Relaxed surfaces of RhTe2 (Pa-3)

Miller indices refer to the conventional cell with roughly a = 6.4 Å. A slab's termination, or an adsorbate's site, needn't be the most stable one. Unless it was free, the lattice is the bulk crystal's, which may come from another functional.

A (100) slab (8 Rh and 16 Te atoms), relaxed in r2SCAN:
24
Lattice="6.4995 0 0 0 6.4995 0 0 0 25.7961" pbc="T T F"
Te 2.325 0.975 7.165
Te 0.925 4.224 7.165
Rh 0.07 0.028 8.188
Rh 3.18 3.278 8.188
Te 5.687 2.472 8.689
Te 4.063 5.721 8.689
Te 2.401 2.34 10.467
Te 0.849 5.59 10.467
Rh 0.008 3.174 11.291
Rh 3.242 6.424 11.291
Te 5.672 0.761 12.097
Te 4.078 4.011 12.097
Te 2.422 0.761 13.7
Te 0.828 4.011 13.7
Rh 3.258 3.174 14.505
Rh 6.492 6.424 14.505
Te 5.651 2.34 15.329
Te 4.098 5.59 15.329
Te 2.437 2.472 17.107
Te 0.813 5.721 17.107
Rh 3.319 0.028 17.608
Rh 6.43 3.278 17.608
Te 5.574 0.975 18.632
Te 4.175 4.224 18.632

A (100) slab with O added as an adsorbate (1 O, 8 Rh and 16 Te atoms), relaxed in r2SCAN with the first 12 atoms held:
25
Lattice="6.4995 0 0 0 6.4995 0 0 0 25.7961" pbc="T T F"
Te 2.325 0.975 5.915
Te 0.925 4.224 5.915
Rh 0.07 0.028 6.938
Rh 3.18 3.278 6.938
Te 5.687 2.472 7.439
Te 4.063 5.721 7.439
Te 2.401 2.34 9.217
Te 0.849 5.59 9.217
Rh 0.008 3.174 10.041
Rh 3.242 6.424 10.041
Te 5.672 0.761 10.847
Te 4.078 4.011 10.847
Te 2.421 0.778 12.443
Te 0.807 4 12.464
Rh 3.242 3.2 13.271
Rh 0.008 6.427 13.254
Te 5.647 2.326 14.138
Te 4.095 5.613 14.063
Te 2.454 2.522 15.791
Te 0.867 5.741 15.795
Rh 3.46 0.067 16.32
Rh 6.431 3.283 16.38
Te 4.2 4.259 17.344
Te 5.556 1.049 17.594
O 3.672 1.154 18.143

A (100) slab with O added as an adsorbate (1 O, 8 Rh and 16 Te atoms), relaxed in r2SCAN with the first 12 atoms held:
25
Lattice="6.4995 0 0 0 6.4995 0 0 0 25.7961" pbc="T T F"
Te 2.325 0.975 5.915
Te 0.925 4.224 5.915
Rh 0.07 0.028 6.938
Rh 3.18 3.278 6.938
Te 5.687 2.472 7.439
Te 4.063 5.721 7.439
Te 2.401 2.34 9.217
Te 0.849 5.59 9.217
Rh 0.008 3.174 10.041
Rh 3.242 6.424 10.041
Te 5.672 0.761 10.847
Te 4.078 4.011 10.847
Te 2.421 0.782 12.428
Te 0.834 4.02 12.447
Rh 3.28 3.201 13.305
Rh 0.007 6.421 13.262
Te 5.643 2.345 14.086
Te 4.106 5.616 14.062
Te 2.358 2.355 15.749
Te 0.857 5.721 15.843
Rh 3.385 0.022 16.322
Rh 6.438 3.304 16.335
Te 5.599 1.03 17.4
O 3.017 3.184 17.42
Te 4.473 4.511 17.591

A (100) slab with O added as an adsorbate (1 O, 8 Rh and 16 Te atoms), relaxed in r2SCAN with the first 12 atoms held:
25
Lattice="6.4995 0 0 0 6.4995 0 0 0 25.7961" pbc="T T F"
Te 2.325 0.975 5.915
Te 0.925 4.224 5.915
Rh 0.07 0.028 6.938
Rh 3.18 3.278 6.938
Te 5.687 2.472 7.439
Te 4.063 5.721 7.439
Te 2.401 2.34 9.217
Te 0.849 5.59 9.217
Rh 0.008 3.174 10.041
Rh 3.242 6.424 10.041
Te 5.672 0.761 10.847
Te 4.078 4.011 10.847
Te 2.422 0.768 12.442
Te 0.833 4.017 12.459
Rh 3.273 3.187 13.263
Rh 0 6.43 13.251
Te 5.656 2.344 14.087
Te 4.107 5.61 14.068
Te 2.425 2.44 15.825
Te 0.811 5.731 15.892
Rh 3.322 0.043 16.384
Rh 6.436 3.263 16.379
Te 4.216 4.248 17.285
Te 5.583 0.977 17.423
O 3.935 3.744 19.002

A (100) slab with O2H added as an adsorbate (1 H, 2 O, 8 Rh and 16 Te atoms), relaxed in r2SCAN with the first 12 atoms held:
27
Lattice="6.4995 0 0 0 6.4995 0 0 0 25.7961" pbc="T T F"
Te 2.325 0.975 5.915
Te 0.925 4.224 5.915
Rh 0.07 0.028 6.938
Rh 3.18 3.278 6.938
Te 5.687 2.472 7.439
Te 4.063 5.721 7.439
Te 2.401 2.34 9.217
Te 0.849 5.59 9.217
Rh 0.008 3.174 10.041
Rh 3.242 6.424 10.041
Te 5.672 0.761 10.847
Te 4.078 4.011 10.847
Te 2.404 0.796 12.435
Te 0.835 4.031 12.433
Rh 3.25 3.195 13.292
Rh 6.492 6.439 13.268
Te 5.655 2.353 14.071
Te 4.083 5.644 14.091
Te 2.441 2.471 15.811
Te 0.784 5.671 15.78
Rh 6.431 3.228 16.371
Rh 3.291 6.485 16.442
Te 5.695 0.896 17.386
Te 4.187 4.156 17.405
O 2.45 0.336 18.268
O 3.258 1.115 19.161
H 2.806 1.974 19.15

A (100) slab with O2H added as an adsorbate (1 H, 2 O, 8 Rh and 16 Te atoms), relaxed in r2SCAN with the first 12 atoms held:
27
Lattice="6.4995 0 0 0 6.4995 0 0 0 25.7961" pbc="T T F"
Te 2.325 0.975 5.915
Te 0.925 4.224 5.915
Rh 0.07 0.028 6.938
Rh 3.18 3.278 6.938
Te 5.687 2.472 7.439
Te 4.063 5.721 7.439
Te 2.401 2.34 9.217
Te 0.849 5.59 9.217
Rh 0.008 3.174 10.041
Rh 3.242 6.424 10.041
Te 5.672 0.761 10.847
Te 4.078 4.011 10.847
Te 2.423 0.777 12.436
Te 0.84 4.042 12.433
Rh 3.255 3.19 13.255
Rh 6.494 6.443 13.28
Te 5.659 2.374 14.095
Te 4.085 5.604 14.089
Te 2.416 2.47 15.76
Te 0.792 5.745 15.798
Rh 3.294 0.018 16.367
Rh 6.395 3.248 16.366
Te 5.519 0.976 17.349
Te 4.088 4.224 17.498
O 0.276 3.876 18.534
H 1.077 4.419 18.61
O 5.74 4.865 18.839
